Relaxed surfaces of Ca4N2HI (R-3m)

Miller indices refer to the conventional cell with roughly a = 3.7 Å, c = 39.5 Å. A slab's termination, or an adsorbate's site, needn't be the most stable one. Unless it was free, the lattice is the bulk crystal's, which may come from another functional.

A (01-18) slab (16 Ca, 4 H, 4 I and 8 N atoms), relaxed in r2SCAN+rVV10:
32
Lattice="3.6857 0 0 0 15.5064 0 0 0 23.9316" pbc="T T F"
I 1.843 6.108 7.277
Ca 0 3.224 7.557
N 1.843 1.802 7.994
Ca 0 0.168 8.147
Ca 0 11.727 8.193
H 1.843 13.674 8.174
Ca 0 8.664 8.341
N 1.843 10.281 8.397
Ca 1.843 1.641 10.33
N 0 0.043 10.537
I 0 4.313 10.479
Ca 1.843 10.023 10.682
H 0 12.015 10.686
Ca 1.843 13.966 10.724
N 0 8.413 10.781
Ca 1.843 6.871 10.952
Ca 0 15.381 12.98
Ca 0 8.286 13.208
H 1.843 10.237 13.246
Ca 0 12.229 13.25
N 1.843 13.84 13.151
N 1.843 6.703 13.395
I 1.843 2.433 13.452
Ca 0 5.105 13.601
N 0 11.971 15.534
Ca 1.843 13.588 15.59
Ca 1.843 10.525 15.739
Ca 1.843 6.578 15.785
H 0 8.579 15.757
N 0 4.944 15.938
Ca 1.843 3.522 16.374
I 0 0.638 16.655

A (0 1 -1 11) slab (40 Ca, 10 H, 10 I and 20 N atoms), relaxed in r2SCAN+rVV10:
80
Lattice="7.3713 0 0 1.8428 17.4635 0 0 0 26.8651" pbc="T T F"
I 7.371 15.177 6.812
Ca 5.585 17.185 8.366
Ca 9.157 17.185 8.366
N 1.843 1.224 8.684
N 5.528 1.295 8.779
Ca 3.679 2.714 8.781
Ca 7.378 2.714 8.781
H 1.843 4.529 9.024
H 5.528 4.555 9.006
Ca 3.685 9.542 9.062
Ca 7.371 9.541 9.055
Ca 3.688 6.452 9.25
Ca 7.369 6.451 9.25
I 1.854 12.354 9.232
I 5.517 12.354 9.234
N 1.842 8.071 9.316
N 5.529 8.073 9.318
Ca 7.371 14.788 10.445
Ca 3.686 14.775 10.549
N 1.844 16.374 10.648
N 5.527 16.374 10.648
Ca 1.843 0.509 10.877
Ca 5.529 0.528 10.933
H 3.656 2.488 11.293
H 7.401 2.488 11.293
Ca 1.843 4.388 11.597
Ca 5.528 4.387 11.585
N 3.686 5.973 11.611
N 7.371 5.973 11.612
Ca 1.842 7.592 11.604
Ca 5.529 7.593 11.606
I 3.685 10.198 12.104
I 7.372 10.201 12.096
Ca 1.84 12.673 12.852
Ca 5.531 12.673 12.852
N 7.371 14.246 12.87
N 3.686 14.256 12.892
Ca 1.827 15.832 12.981
Ca 5.545 15.832 12.981
H 5.528 0.341 13.44
H 1.843 0.361 13.425
Ca 3.669 2.333 13.884
Ca 7.387 2.333 13.884
N 1.843 3.918 13.995
N 5.528 3.909 13.973
Ca 3.683 5.492 14.013
Ca 7.374 5.492 14.013
I 1.842 7.963 14.769
I 5.529 7.967 14.761
Ca 3.685 10.572 15.26
Ca 7.372 10.572 15.261
N 1.843 12.192 15.254
N 5.528 12.192 15.254
Ca 3.686 13.778 15.28
Ca 7.371 13.776 15.268
H 1.813 15.677 15.572
H 5.558 15.677 15.572
Ca 1.843 0.173 15.932
Ca 5.528 0.192 15.988
N 3.687 1.791 16.217
N 7.37 1.791 16.217
Ca 5.528 3.39 16.317
Ca 1.843 3.377 16.42
N 3.685 10.091 17.547
N 7.372 10.094 17.549
I 3.697 5.81 17.631
I 7.36 5.81 17.633
Ca 1.845 11.713 17.615
Ca 5.527 11.713 17.616
Ca 1.843 8.623 17.81
Ca 5.529 8.623 17.803
H 7.372 13.635 17.841
H 3.686 13.61 17.859
Ca 1.836 15.451 18.084
Ca 5.536 15.451 18.085
N 3.686 16.87 18.086
N 7.372 16.941 18.181
Ca 3.629 0.98 18.499
Ca 7.428 0.98 18.499
I 1.843 2.987 20.054

A (0001) slab (8 Ca, 2 H, 2 I and 4 N atoms), relaxed in r2SCAN+rVV10:
16
Lattice="3.6857 0 0 0 6.3838 0 0 0 27.9815" pbc="T T F"
I 0 6.325 7.605
Ca 1.843 1.001 9.91
Ca 0 4.308 9.989
N 0 2.14 11.134
N 1.843 5.308 11.198
Ca 0 0.012 12.386
Ca 1.843 3.177 12.363
H 1.843 1.064 13.991
H 0 4.256 13.991
Ca 0 2.116 15.595
Ca 1.843 5.335 15.619
N 1.843 3.204 16.783
N 0 6.371 16.848
Ca 0 4.204 17.993
Ca 1.843 1.127 18.071
I 0 2.187 20.377

A (01-12) slab (16 Ca, 4 H, 4 I and 8 N atoms), relaxed in r2SCAN+rVV10:
32
Lattice="3.6857 0 0 0 13.135 0 0 0 29.1921" pbc="T T F"
Ca 0 11.018 8.299
N 1.843 9.771 8.767
I 1.843 5.477 9.123
Ca 0 8.188 9.363
H 0 11.865 10.421
Ca 0 3.018 10.519
Ca 1.843 10.367 11.04
N 1.843 1.858 11.424
N 0 8.862 11.657
Ca 0 0.364 12.101
Ca 1.843 7.561 12.458
I 0 5.047 12.875
H 1.843 11.581 13.147
Ca 1.843 2.521 13.658
Ca 0 9.756 13.97
N 0 1.14 14.458
N 1.843 8.376 14.734
Ca 1.843 12.894 15.222
Ca 0 6.994 15.534
H 0 11.07 16.045
I 1.843 4.468 16.317
Ca 0 1.954 16.734
Ca 1.843 9.151 17.091
N 1.843 0.653 17.535
N 0 7.657 17.768
Ca 0 12.284 18.152
Ca 1.843 6.498 18.673
H 1.843 10.785 18.771
Ca 1.843 1.327 19.829
I 0 4.038 20.069
N 0 12.879 20.425
Ca 1.843 11.632 20.893

A (01-15) slab (32 Ca, 8 H, 8 I and 16 N atoms), relaxed in r2SCAN+rVV10:
64
Lattice="7.3713 0 0 1.8428 14.0107 0 0 0 26.8314" pbc="T T F"
H 1.842 13.553 8.065
Ca 3.556 11.981 8.184
Ca 7.501 11.981 8.183
I 1.842 6.364 8.277
I 5.529 6.394 8.253
N 5.528 10.748 8.635
N 1.843 10.534 8.679
Ca 3.694 9.034 8.936
Ca 7.363 9.033 8.936
Ca 3.684 3.642 9.088
Ca 7.374 3.633 9.072
N 1.854 2.331 9.775
N 5.518 2.334 9.775
Ca 7.371 0.736 10.103
Ca 3.687 0.756 10.252
H 3.699 12.805 10.575
H 7.358 12.806 10.575
Ca 5.529 10.894 10.939
Ca 1.843 10.837 10.975
N 3.694 9.299 11.354
N 7.363 9.298 11.354
I 3.687 5.231 11.786
I 7.369 5.235 11.772
Ca 1.844 7.815 11.827
Ca 5.527 7.823 11.832
Ca 1.823 2.581 12.092
Ca 5.548 2.582 12.092
N 3.686 1.047 12.604
N 7.371 1.043 12.599
Ca 3.671 13.549 13.063
Ca 7.386 13.549 13.064
H 1.843 11.583 13.415
H 5.529 11.591 13.416
Ca 3.7 9.625 13.768
Ca 7.357 9.624 13.767
N 1.843 8.116 14.228
N 5.529 8.12 14.233
Ca 3.705 6.582 14.74
Ca 7.352 6.581 14.74
Ca 3.685 1.348 15.005
Ca 7.372 1.34 15
I 1.841 3.932 15.045
I 5.53 3.928 15.059
N 3.677 13.875 15.477
N 7.38 13.876 15.478
Ca 1.843 12.28 15.892
Ca 5.529 12.336 15.857
H 3.672 10.368 16.256
H 7.385 10.368 16.257
Ca 1.842 8.407 16.58
Ca 5.529 8.427 16.728
N 3.675 6.832 17.056
N 7.382 6.829 17.056
Ca 1.845 5.521 17.743
Ca 5.526 5.53 17.76
Ca 1.835 0.129 17.896
Ca 5.537 0.13 17.896
N 1.843 12.426 18.196
N 5.528 12.639 18.152
I 3.686 2.799 18.554
I 7.371 2.769 18.578
Ca 3.815 11.192 18.648
Ca 7.242 11.193 18.648
H 5.529 9.621 18.766
